Relaxed structures: Pbcn AlTaO4(010) on P3221 SiO2(10-11)

3 cells of AlTaO4(010) on 2 of SiO2(10-11), with [001] along [1-210]; the film is strained by +2.6% and +2.2% in the plane and −1.6% along its normal. The learned potential PET-MAD placed the film on the substrate, for up to three pairs of terminations. DFT then relaxed up to 6 Å on each side of the interface, with the rest of the substrate held and the rest of the film rigid, and the same atoms of each slab alone.

The interface (24 Al, 168 O, 36 Si and 24 Ta atoms), relaxed in r2SCAN+rVV10:
252
Lattice="4.874 0 0 0 13.6808 0 0 0 56" pbc="T T F"
O 3.217 0.142 7.548
O 0.78 6.982 7.548
O 3.18 5.485 7.694
O 0.743 12.325 7.694
Si 2.142 6.693 8.158
Si 4.579 13.533 8.158
O 1.702 3.316 8.28
O 4.139 10.157 8.28
Si 2.88 4.304 8.738
Si 0.443 11.144 8.738
O 0.51 1.047 8.892
O 2.947 7.887 8.892
Si 0.67 2.579 9.285
O 4.133 3.442 9.302
Si 3.107 9.419 9.285
O 1.696 10.282 9.302
O 1.983 5.482 9.736
O 4.42 12.323 9.736
O 1.455 2.608 10.734
O 3.892 9.449 10.734
O 3.413 0.697 11.105
Si 1.172 5.924 11.127
O 0.976 7.538 11.105
Si 3.609 12.764 11.127
O 4.59 5.261 11.328
O 2.153 12.101 11.328
Si 2.519 1.904 11.745
Si 0.082 8.745 11.745
O 3.544 3.045 12.323
O 2.13 5.372 12.302
O 1.107 9.886 12.323
O 4.567 12.213 12.302
Si 3.569 4.657 12.45
Si 1.132 11.497 12.45
O 1.675 1.264 12.96
O 4.112 8.105 12.96
O 4.112 5.041 13.918
O 1.675 11.881 13.918
Si 1.132 1.648 14.428
Si 3.569 8.488 14.428
O 4.529 1.033 14.623
O 1.107 3.26 14.555
O 2.092 7.874 14.623
O 3.544 10.1 14.555
Si 0.173 4.455 15.1
Si 2.61 11.295 15.1
O 2.092 1.036 15.577
O 1.107 5.65 15.645
O 4.529 7.876 15.577
O 3.544 12.49 15.645
Si 3.569 0.421 15.772
Si 1.132 7.262 15.772
O 4.112 3.869 16.282
O 1.675 10.709 16.282
O 4.112 0.805 17.24
O 1.675 7.645 17.24
Si 3.569 4.253 17.75
Si 1.132 11.093 17.75
O 2.092 3.638 17.945
O 3.544 5.864 17.877
O 4.529 10.478 17.945
O 1.107 12.705 17.877
Si 0.173 0.219 18.422
Si 2.61 7.059 18.422
O 4.529 3.641 18.898
O 2.092 10.481 18.898
O 1.107 1.414 18.966
O 3.544 8.255 18.966
Si 1.132 3.026 19.093
Si 3.569 9.866 19.093
O 1.675 6.474 19.603
O 4.112 13.314 19.603
O 1.675 3.41 20.561
O 4.112 10.25 20.561
Si 3.566 0.05 21.065
Si 1.145 6.887 21.065
O 1.146 8.502 21.142
O 3.588 1.668 21.182
O 4.54 6.277 21.266
O 2.068 13.178 21.271
Si 2.623 2.836 21.738
Si 0.236 9.703 21.711
O 2.109 6.31 22.228
O 1.172 10.907 22.212
O 4.504 13.085 22.203
O 3.527 4.058 22.288
Si 3.576 5.67 22.414
Si 1.124 12.517 22.41
O 1.69 2.195 22.9
O 4.29 9.1 22.976
O 4.146 6.087 23.873
O 1.597 12.865 23.897
Si 1.056 2.682 24.303
O 1.172 4.305 24.268
Si 3.729 9.559 24.41
O 3.544 11.144 24.45
O 4.42 2.117 24.484
O 2.372 8.718 24.66
Si 0.235 5.423 24.987
Si 2.5 12.23 25.099
O 1.942 2.054 25.532
O 3.454 13.527 25.483
Si 3.461 1.459 25.632
O 4.795 9.154 25.615
O 1.101 6.681 25.723
Si 1.312 8.295 25.784
O 1.555 11.416 26.101
O 4.445 4.77 26.257
O 4.072 1.924 27.083
O 1.751 8.862 27.267
Al 0.624 10.613 27.373
O 3.991 11.572 27.505
O 1.904 4.5 27.602
Al 0.369 5.602 27.621
O 3.933 6.955 27.62
O 1.892 13.621 27.585
Al 0.569 1.049 27.805
Ta 2.966 8.007 28.714
Ta 2.946 12.534 28.697
Ta 2.832 3.519 28.782
O 1.313 6.626 28.94
O 4.388 9.347 28.86
O 1.438 11.163 28.901
O 4.473 0.166 29.025
O 1.371 2.136 28.953
O 4.455 4.662 28.985
O 2.095 4.407 30.32
O 3.728 6.971 30.332
O 2.036 8.982 30.341
O 3.785 2.372 30.36
O 3.761 11.529 30.353
O 2.05 13.559 30.372
Ta 0.435 5.766 30.539
Ta 0.458 10.258 30.493
Ta 0.471 1.122 30.635
Al 2.942 3.396 31.716
Al 2.902 8.011 31.709
O 4.509 9.031 31.746
Al 2.895 12.523 31.696
O 1.341 2.373 31.797
O 4.519 4.485 31.764
O 1.321 6.917 31.773
O 1.296 11.462 31.751
O 4.491 13.595 31.817
O 3.759 2.361 33.057
Al 0.476 3.418 33.12
O 2.066 4.476 33.057
O 3.759 6.922 33.057
Al 0.476 7.978 33.12
O 2.066 9.036 33.057
O 3.759 11.482 33.057
Al 0.476 12.538 33.12
O 2.066 13.596 33.057
Ta 2.914 1.135 34.282
Ta 2.914 5.696 34.282
Ta 2.914 10.256 34.282
O 1.314 2.393 34.489
O 4.512 4.443 34.488
O 1.314 6.953 34.489
O 4.512 9.003 34.488
O 1.314 11.513 34.489
O 4.512 13.564 34.488
O 2.078 0.12 35.881
O 3.747 2.157 35.883
O 2.078 4.681 35.881
O 3.747 6.717 35.883
O 2.078 9.241 35.881
O 3.747 11.277 35.883
Ta 0.476 3.415 36.085
Ta 0.476 7.975 36.085
Ta 0.476 12.536 36.085
Al 2.915 1.137 37.249
Al 2.915 5.697 37.249
Al 2.915 10.257 37.249
O 4.522 0.071 37.32
O 1.306 2.203 37.32
O 4.522 4.631 37.32
O 1.306 6.763 37.32
O 4.522 9.191 37.32
O 1.306 11.323 37.32
O 2.084 0.071 38.59
O 3.743 2.204 38.592
O 2.084 4.631 38.59
O 3.743 6.764 38.592
O 2.084 9.191 38.59
O 3.743 11.324 38.592
Al 0.478 1.135 38.662
Al 0.478 5.696 38.662
Al 0.478 10.256 38.662
Ta 2.913 3.417 39.826
Ta 2.913 7.977 39.826
Ta 2.913 12.537 39.826
O 4.514 0.12 40.029
O 1.312 2.152 40.029
O 4.514 4.68 40.029
O 1.312 6.713 40.029
O 4.514 9.241 40.029
O 1.312 11.273 40.029
O 3.752 2.393 41.423
O 2.075 4.44 41.424
O 3.752 6.954 41.423
O 2.075 9 41.424
O 3.752 11.514 41.423
O 2.075 13.56 41.424
Ta 0.475 1.138 41.629
Ta 0.475 5.698 41.629
Ta 0.475 10.258 41.629
Al 2.913 3.416 42.792
Al 2.913 7.976 42.792
Al 2.913 12.537 42.792
O 1.322 2.359 42.856
O 4.503 4.475 42.854
O 1.322 6.92 42.856
O 4.503 9.036 42.854
O 1.322 11.48 42.856
O 4.503 13.596 42.854
O 3.763 2.356 44.128
O 2.063 4.481 44.128
O 3.763 6.916 44.128
O 2.063 9.041 44.128
O 3.763 11.477 44.128
O 2.063 13.602 44.128
Al 0.477 3.418 44.243
Al 0.477 7.978 44.243
Al 0.477 12.538 44.243
Ta 2.917 1.135 45.305
Ta 2.917 5.695 45.305
Ta 2.917 10.256 45.305
O 1.349 2.409 45.592
O 4.476 4.432 45.587
O 1.349 6.969 45.592
O 4.476 8.992 45.587
O 1.349 11.529 45.592
O 4.476 13.552 45.587
O 1.984 0.162 46.966
O 3.846 2.114 46.967
O 1.984 4.722 46.966
O 3.846 6.674 46.967
O 1.984 9.282 46.966
O 3.846 11.234 46.967
Ta 0.483 3.413 47.301
Ta 0.483 7.973 47.301
Ta 0.483 12.533 47.301
Al 2.918 1.134 48.119
Al 2.918 5.695 48.119
Al 2.918 10.255 48.119
O 1.577 2.348 48.448
O 4.26 4.484 48.445
O 1.577 6.908 48.448
O 4.26 9.044 48.445
O 1.577 11.468 48.448
O 4.26 13.605 48.445

The strained slab of Pbcn AlTaO4(010) alone (24 Al, 96 O and 24 Ta atoms), relaxed in r2SCAN+rVV10:
144
Lattice="4.874 0 0 0 13.6808 0 0 0 34.56" pbc="T T F"
O 4.018 2.349 6.797
O 1.824 4.489 6.799
O 4.018 6.91 6.797
O 1.824 9.049 6.799
O 4.018 11.47 6.797
O 1.824 13.609 6.799
Al 0.484 1.139 7.125
Al 0.484 5.699 7.125
Al 0.484 10.259 7.125
Ta 2.922 3.418 7.938
Ta 2.922 7.978 7.938
Ta 2.922 12.538 7.938
O 4.427 0.167 8.285
O 1.412 2.114 8.285
O 4.427 4.727 8.285
O 1.411 6.674 8.284
O 4.427 9.287 8.285
O 1.411 11.235 8.285
O 3.787 2.413 9.647
O 2.049 4.431 9.65
O 3.787 6.974 9.647
O 2.049 8.992 9.65
O 3.787 11.534 9.647
O 2.049 13.552 9.65
Ta 0.484 1.139 9.934
Ta 0.484 5.699 9.934
Ta 0.484 10.259 9.934
Al 2.919 3.42 10.992
Al 2.919 7.98 10.992
Al 2.918 12.541 10.992
O 1.332 2.361 11.115
O 4.504 4.481 11.115
O 1.332 6.922 11.115
O 4.504 9.041 11.114
O 1.332 11.482 11.115
O 4.504 13.601 11.115
O 3.764 2.365 12.381
Al 0.482 3.421 12.444
O 2.072 4.479 12.381
O 3.764 6.925 12.381
Al 0.482 7.981 12.444
O 2.072 9.04 12.381
O 3.764 11.485 12.381
Al 0.482 12.542 12.444
O 2.072 13.6 12.381
Ta 2.92 1.139 13.607
Ta 2.92 5.699 13.607
Ta 2.92 10.259 13.607
O 1.32 2.396 13.813
O 4.518 4.446 13.812
O 1.32 6.957 13.813
O 4.518 9.007 13.812
O 1.32 11.517 13.813
O 4.518 13.567 13.812
O 2.084 0.124 15.206
O 3.753 2.16 15.207
O 2.084 4.684 15.206
O 3.753 6.72 15.207
O 2.084 9.244 15.206
O 3.753 11.281 15.207
Ta 0.482 3.418 15.409
Ta 0.482 7.979 15.409
Ta 0.482 12.539 15.409
O 4.528 0.074 16.645
Al 2.921 1.14 16.574
O 1.312 2.206 16.644
O 4.528 4.635 16.645
Al 2.921 5.701 16.574
O 1.312 6.766 16.644
O 4.528 9.195 16.645
Al 2.921 10.261 16.574
O 1.312 11.327 16.644
O 2.09 0.074 17.915
O 3.749 2.207 17.916
O 2.09 4.634 17.915
O 3.749 6.767 17.916
O 2.09 9.194 17.915
O 3.749 11.327 17.916
Al 0.483 1.139 17.987
Al 0.483 5.699 17.987
Al 0.483 10.259 17.987
Ta 2.919 3.42 19.151
Ta 2.919 7.98 19.151
Ta 2.919 12.54 19.151
O 4.52 0.123 19.353
O 1.318 2.156 19.354
O 4.52 4.684 19.353
O 1.318 6.716 19.354
O 4.52 9.244 19.353
O 1.318 11.276 19.354
O 3.758 2.397 20.748
O 2.081 4.443 20.748
O 3.758 6.957 20.748
O 2.081 9.004 20.748
O 3.758 11.517 20.748
O 2.081 13.564 20.748
Ta 0.481 1.141 20.953
Ta 0.481 5.701 20.953
Ta 0.481 10.261 20.953
Al 2.919 3.42 22.116
Al 2.919 7.98 22.116
Al 2.919 12.54 22.116
O 1.328 2.363 22.181
O 4.509 4.479 22.178
O 1.328 6.923 22.181
O 4.509 9.039 22.178
O 1.328 11.483 22.181
O 4.509 13.599 22.178
O 3.769 2.36 23.453
O 2.069 4.484 23.452
O 3.769 6.92 23.453
O 2.069 9.045 23.452
O 3.769 11.48 23.453
O 2.069 13.605 23.452
Al 0.483 3.421 23.567
Al 0.483 7.981 23.567
Al 0.483 12.542 23.567
Ta 2.923 1.138 24.63
Ta 2.923 5.699 24.63
Ta 2.923 10.259 24.63
O 1.355 2.412 24.916
O 4.481 4.435 24.912
O 1.355 6.972 24.916
O 4.481 8.995 24.912
O 1.355 11.533 24.916
O 4.481 13.556 24.912
O 1.99 0.165 26.29
O 3.851 2.117 26.291
O 1.99 4.725 26.29
O 3.851 6.678 26.291
O 1.99 9.285 26.29
O 3.851 11.238 26.291
Ta 0.489 3.416 26.625
Ta 0.489 7.976 26.625
Ta 0.489 12.536 26.625
Al 2.924 1.138 27.443
Al 2.924 5.698 27.443
Al 2.924 10.258 27.443
O 1.583 2.351 27.772
O 4.266 4.488 27.769
O 1.583 6.912 27.772
O 4.266 9.048 27.769
O 1.583 11.472 27.772
O 4.266 13.608 27.769

The interface (24 Al, 168 O, 36 Si and 24 Ta atoms), relaxed in r2SCAN+rVV10:
252
Lattice="4.874 0 0 0 13.6808 0 0 0 57.6" pbc="T T F"
O 4.256 2.595 7.248
O 1.819 9.435 7.248
Si 3.633 3.105 8.541
Si 1.196 9.945 8.541
O 3.651 4.836 8.74
O 1.214 11.677 8.74
O 2.072 2.795 8.929
O 4.509 9.635 8.929
Si 3.029 5.871 9.703
Si 0.592 12.712 9.703
O 1.151 0.482 9.799
O 3.588 7.322 9.799
O 4.458 2.668 9.937
O 2.021 9.509 9.937
Si 1.095 2.146 9.99
Si 3.532 8.986 9.99
O 1.733 5.514 10.546
O 4.17 12.354 10.546
O 1.631 2.411 11.498
O 4.068 9.251 11.498
Si 1.123 5.906 12.02
Si 3.56 12.747 12.02
O 3.544 0.659 12.123
O 4.487 5.304 12.115
O 1.107 7.499 12.123
O 2.05 12.145 12.115
Si 2.595 1.862 12.649
Si 0.158 8.702 12.649
O 2.075 5.252 13.135
O 4.512 12.092 13.135
O 3.544 3.045 13.194
O 1.107 9.886 13.194
Si 3.569 4.657 13.321
Si 1.132 11.497 13.321
O 1.675 1.264 13.831
O 4.112 8.105 13.831
O 4.112 5.041 14.789
O 1.675 11.881 14.789
Si 1.132 1.648 15.299
Si 3.569 8.488 15.299
O 1.107 3.26 15.426
O 3.544 10.1 15.426
O 4.529 1.033 15.494
O 2.092 7.874 15.494
Si 0.173 4.455 15.971
Si 2.61 11.295 15.971
O 2.092 1.036 16.447
O 4.529 7.876 16.447
O 1.107 5.65 16.516
O 3.544 12.49 16.516
Si 3.569 0.421 16.642
Si 1.132 7.262 16.642
O 4.112 3.869 17.152
O 1.675 10.709 17.152
O 4.112 0.805 18.111
O 1.675 7.645 18.111
Si 3.569 4.253 18.621
Si 1.132 11.093 18.621
O 3.544 5.864 18.747
O 1.107 12.705 18.747
O 2.092 3.638 18.816
O 4.529 10.478 18.816
Si 0.173 0.219 19.292
Si 2.61 7.059 19.292
O 1.107 1.414 19.837
O 4.529 3.641 19.769
O 3.544 8.255 19.837
O 2.092 10.481 19.769
Si 1.132 3.026 19.964
Si 3.569 9.866 19.964
O 1.675 6.474 20.474
O 4.112 13.314 20.474
O 1.675 3.41 21.432
O 4.112 10.25 21.432
Si 3.534 0.069 21.914
Si 1.018 6.895 21.87
O 4.369 6.349 21.967
O 2.01 13.217 22.026
O 3.57 1.654 22.135
O 1.107 8.477 22.054
Si 2.59 2.853 22.632
Si 0.205 9.706 22.622
O 1.216 10.923 22.928
O 3.562 4.082 23.014
Si 3.537 5.659 23.182
O 1.907 6.19 23.168
Si 1.205 12.481 23.227
O 4.454 13.081 23.247
O 1.572 2.404 23.769
O 4.317 9.245 23.943
O 4.309 6.095 24.521
O 2.024 12.813 24.568
Si 0.994 6.021 24.947
Si 3.58 12.832 25.013
O 1.525 4.564 25.239
Si 1.137 2.954 25.265
O 4.317 11.464 25.29
O 4.436 2.805 25.46
Si 4.066 9.835 25.484
O 1.571 7.288 25.59
O 2.513 9.67 25.759
O 3.971 0.367 25.879
O 2.033 2.126 26.258
O 0.175 9.199 26.542
Si 3.611 1.855 26.568
Si 1.685 8.588 26.704
O 2.5 8.07 27.884
O 4.007 2.031 28.021
O 1.867 10.721 29.236
O 1.849 6.051 29.347
O 4.497 13.057 29.27
O 1.77 1.513 29.369
O 4.5 4.099 29.374
O 4.638 8.584 29.35
Al 3.261 2.694 29.545
Al 3.116 7.432 29.495
Al 3.179 11.89 29.687
Ta 0.71 0.46 30.47
Ta 0.749 5.069 30.5
Ta 0.784 9.652 30.483
O 4.089 6.445 30.738
O 4.108 1.78 30.828
O 2.27 3.682 30.753
O 2.276 8.345 30.791
O 4.114 10.921 30.834
O 2.239 12.854 30.836
O 1.593 1.487 32.172
O 4.745 4.052 32.179
O 1.614 6.074 32.178
O 4.781 8.623 32.163
O 1.625 10.636 32.188
O 4.736 13.151 32.191
Ta 3.151 2.767 32.418
Ta 3.212 7.343 32.399
Ta 3.184 11.899 32.489
Al 0.73 0.505 33.524
Al 0.742 5.058 33.524
Al 0.757 9.604 33.524
O 4.016 1.557 33.627
O 2.328 3.996 33.623
O 4.029 6.121 33.618
O 2.349 8.555 33.615
O 4.042 10.67 33.651
O 2.317 13.118 33.652
O 1.587 1.552 34.903
O 4.768 3.997 34.903
O 1.587 6.112 34.903
O 4.768 8.558 34.903
O 1.587 10.672 34.903
O 4.768 13.118 34.903
Al 3.178 0.495 34.966
Al 3.178 5.056 34.966
Al 3.178 9.616 34.966
Ta 0.742 2.777 36.128
Ta 0.742 7.338 36.128
Ta 0.742 11.898 36.128
O 4.017 1.52 36.335
O 2.34 4.03 36.334
O 4.017 6.08 36.335
O 2.34 8.59 36.334
O 4.017 10.641 36.335
O 2.34 13.151 36.334
O 1.576 1.756 37.729
O 4.78 3.793 37.727
O 1.576 6.317 37.729
O 4.78 8.353 37.727
O 1.576 10.877 37.729
O 4.78 12.913 37.727
Ta 3.178 0.498 37.931
Ta 3.178 5.058 37.931
Ta 3.178 9.618 37.931
Al 0.743 2.776 39.095
Al 0.743 7.336 39.095
Al 0.743 11.896 39.095
O 4.008 1.71 39.166
O 2.35 3.842 39.166
O 4.008 6.271 39.166
O 2.35 8.402 39.166
O 4.008 10.831 39.166
O 2.35 12.963 39.166
O 1.571 1.709 40.438
O 4.787 3.842 40.436
O 1.571 6.27 40.438
O 4.787 8.403 40.436
O 1.571 10.83 40.438
O 4.787 12.963 40.436
Al 3.18 2.777 40.508
Al 3.18 7.338 40.508
Al 3.18 11.898 40.508
Ta 0.741 0.496 41.672
Ta 0.741 5.057 41.672
Ta 0.741 9.617 41.672
O 4.014 1.76 41.875
O 2.342 3.793 41.875
O 4.014 6.321 41.875
O 2.342 8.353 41.875
O 4.014 10.881 41.875
O 2.342 12.914 41.875
O 1.581 1.52 43.269
O 4.777 4.033 43.27
O 1.581 6.08 43.269
O 4.777 8.594 43.27
O 1.581 10.64 43.269
O 4.777 13.154 43.27
Ta 3.178 2.775 43.475
Ta 3.178 7.336 43.475
Ta 3.178 11.896 43.475
Al 0.742 0.497 44.638
Al 0.742 5.057 44.638
Al 0.742 9.617 44.638
O 4.024 1.554 44.702
O 2.331 3.998 44.7
O 4.024 6.114 44.702
O 2.331 8.558 44.7
O 4.024 10.674 44.702
O 2.331 13.118 44.7
O 1.592 1.557 45.974
O 4.766 3.992 45.974
O 1.592 6.117 45.974
O 4.766 8.552 45.974
O 1.592 10.677 45.974
O 4.766 13.113 45.974
Al 3.179 0.495 46.089
Al 3.179 5.055 46.089
Al 3.179 9.616 46.089
Ta 0.745 2.778 47.151
Ta 0.745 7.338 47.151
Ta 0.745 11.898 47.151
O 4.052 1.504 47.437
O 2.304 4.041 47.433
O 4.052 6.065 47.437
O 2.304 8.602 47.433
O 4.052 10.625 47.437
O 2.304 13.162 47.433
O 1.674 1.799 48.812
O 4.686 3.751 48.812
O 1.674 6.359 48.812
O 4.686 8.312 48.812
O 1.674 10.919 48.812
O 4.686 12.872 48.812
Ta 3.185 0.5 49.147
Ta 3.185 5.061 49.147
Ta 3.185 9.621 49.147
Al 0.747 2.779 49.965
Al 0.747 7.339 49.965
Al 0.747 11.899 49.965
O 4.279 1.565 50.294
O 2.088 3.989 50.291
O 4.279 6.125 50.294
O 2.088 8.549 50.291
O 4.279 10.685 50.294
O 2.088 13.11 50.291
